Relaxed structures: Sb3Se4

In Sb3Se4, every Se atom was replaced by S or Te. Each began in the structure of Sb3Se4, and the atoms and the lattice relaxed within its symmetry.

Sb3Se4 (R-3m), relaxed in LDA (SIESTA):
{"group": "R-3m", "cell": {"a": 4.218, "c": 35.967}, "sites": [["Sb", "3a", 0, 0, 0], ["Sb", "6c", 0, 0, 0.4293], ["Se", "6c", 0, 0, 0.1355], ["Se", "6c", 0, 0, 0.2887]]}

Sb3S4 (R-3m), unstable to distortion according to a learned potential, relaxed in rev-vdW-DF2 (VASP):
{"group": "R-3m", "cell": {"a": 4.081, "c": 35.599}, "sites": [["S", "6c", 0, 0, 0.13], ["S", "6c", 0, 0, 0.2906], ["Sb", "3a", 0, 0, 0], ["Sb", "6c", 0, 0, 0.4275]]}

Sb3S4 (R-3m), unstable to distortion according to a learned potential, relaxed in LDA (SIESTA):
{"group": "R-3m", "cell": {"a": 4.071, "c": 33.91}, "sites": [["S", "6c", 0, 0, 0.1342], ["S", "6c", 0, 0, 0.2891], ["Sb", "3a", 0, 0, 0], ["Sb", "6c", 0, 0, 0.4293]]}

Sb3Te4 (R-3m), relaxed in rev-vdW-DF2 (VASP):
{"group": "R-3m", "cell": {"a": 4.483, "c": 38.888}, "sites": [["Sb", "3a", 0, 0, 0], ["Sb", "6c", 0, 0, 0.4279], ["Te", "6c", 0, 0, 0.1357], ["Te", "6c", 0, 0, 0.2884]]}

Sb3Te4 (R-3m), relaxed in LDA (SIESTA):
{"group": "R-3m", "cell": {"a": 4.442, "c": 38.269}, "sites": [["Sb", "3a", 0, 0, 0], ["Sb", "6c", 0, 0, 0.4283], ["Te", "6c", 0, 0, 0.137], ["Te", "6c", 0, 0, 0.2879]]}

Sb3Te4 (R-3m), held on the lattice of Sb3Se4, relaxed in r2SCAN+D3(BJ) (VASP):
{"group": "R-3m", "cell": {"a": 4.197, "c": 37.11}, "sites": [["Sb", "3a", 0, 0, 0], ["Sb", "6c", 0, 0, 0.4282], ["Te", "6c", 0, 0, 0.1389], ["Te", "6c", 0, 0, 0.287]]}

Sb3Te4 (R-3m), held on the lattice of Sb3Se4, relaxed in rev-vdW-DF2 (VASP):
{"group": "R-3m", "cell": {"a": 4.231, "c": 36.729}, "sites": [["Sb", "3a", 0, 0, 0], ["Sb", "6c", 0, 0, 0.4284], ["Te", "6c", 0, 0, 0.1393], ["Te", "6c", 0, 0, 0.2869]]}

Sb3Te4 (R-3m), held on the lattice of Sb3Se4, relaxed in LDA (SIESTA):
{"group": "R-3m", "cell": {"a": 4.218, "c": 35.972}, "sites": [["Sb", "3a", 0, 0, 0], ["Sb", "6c", 0, 0, 0.4284], ["Te", "6c", 0, 0, 0.1395], ["Te", "6c", 0, 0, 0.2869]]}
